Relaxed structures from a DFT study of gaseous Sn(tBu)(NMe2); name: (tert-butyl)(dimethylamido)tin

They can include metastable forms and fragments. An ion may have rearranged or come apart. Learned potentials proposed many of the starting structures.

The neutral form of Sn(tBu)(NMe2) (6 C, 15 H, 1 N and 1 Sn atoms, singlet), relaxed in ωB97X-D3(BJ):
23
pbc="F F F"
Sn 0.851 -0.213 1.41
C 2.565 -0.84 -0.956
C 1.11 -0.375 -0.787
C 0.181 -1.432 -1.394
C 0.941 0.981 -1.481
H 2.749 -1.812 -0.466
H 2.82 -0.958 -2.027
H 3.283 -0.118 -0.527
H -0.882 -1.155 -1.328
H 0.413 -1.588 -2.466
H 0.296 -2.411 -0.897
H 1.199 0.905 -2.556
H 1.606 1.748 -1.046
H -0.088 1.367 -1.419
C -2.071 0.67 0.584
N -1.071 0.394 1.595
C -1.601 0.605 2.932
H -2.957 0.015 0.704
H -1.671 0.513 -0.423
H -2.429 1.717 0.647
H -0.833 0.391 3.693
H -2.47 -0.053 3.133
H -1.94 1.649 3.075

The cation of Sn(tBu)(NMe2) (6 C, 15 H, 1 N and 1 Sn atoms, charge +1, doublet), relaxed in ωB97X-D3(BJ):
23
pbc="F F F"
Sn -0.481 1.117 1.038
C 1.143 0.556 -1.61
C -0.344 0.74 -1.429
C -1.218 -0.48 -1.583
C -0.914 2.025 -1.972
H 1.542 -0.325 -1.087
H 1.334 0.4 -2.69
H 1.716 1.449 -1.317
H -2.258 -0.295 -1.271
H -1.254 -0.735 -2.66
H -0.831 -1.366 -1.06
H -0.9 1.964 -3.077
H -0.316 2.905 -1.69
H -1.96 2.184 -1.671
C 0.775 -1.728 1.424
N 0.236 -0.481 1.95
C 0.242 -0.443 3.416
H 1.817 -1.871 1.758
H 0.763 -1.737 0.327
H 0.181 -2.587 1.781
H -0.169 0.511 3.79
H 1.269 -0.543 3.805
H -0.371 -1.261 3.83

The anion of Sn(tBu)(NMe2) (6 C, 15 H, 1 N and 1 Sn atoms, charge -1, doublet), relaxed in ωB97X-D3(BJ):
23
pbc="F F F"
Sn 0.119 1.328 1.111
C 1.645 -0.206 -1.13
C 0.523 0.831 -1.063
C -0.73 0.25 -1.717
C 0.946 2.107 -1.79
H 1.369 -1.112 -0.564
H 1.86 -0.509 -2.181
H 2.584 0.185 -0.699
H -1.574 0.962 -1.688
H -0.549 -0.009 -2.786
H -1.048 -0.671 -1.201
H 1.182 1.913 -2.86
H 1.846 2.555 -1.331
H 0.149 2.872 -1.761
C -1.936 -0.918 1.621
N -0.513 -0.697 1.547
C 0.148 -1.337 2.656
H -2.187 -2.004 1.565
H -2.453 -0.418 0.786
H -2.405 -0.538 2.564
H 1.237 -1.17 2.605
H -0.021 -2.439 2.654
H -0.191 -0.974 3.66
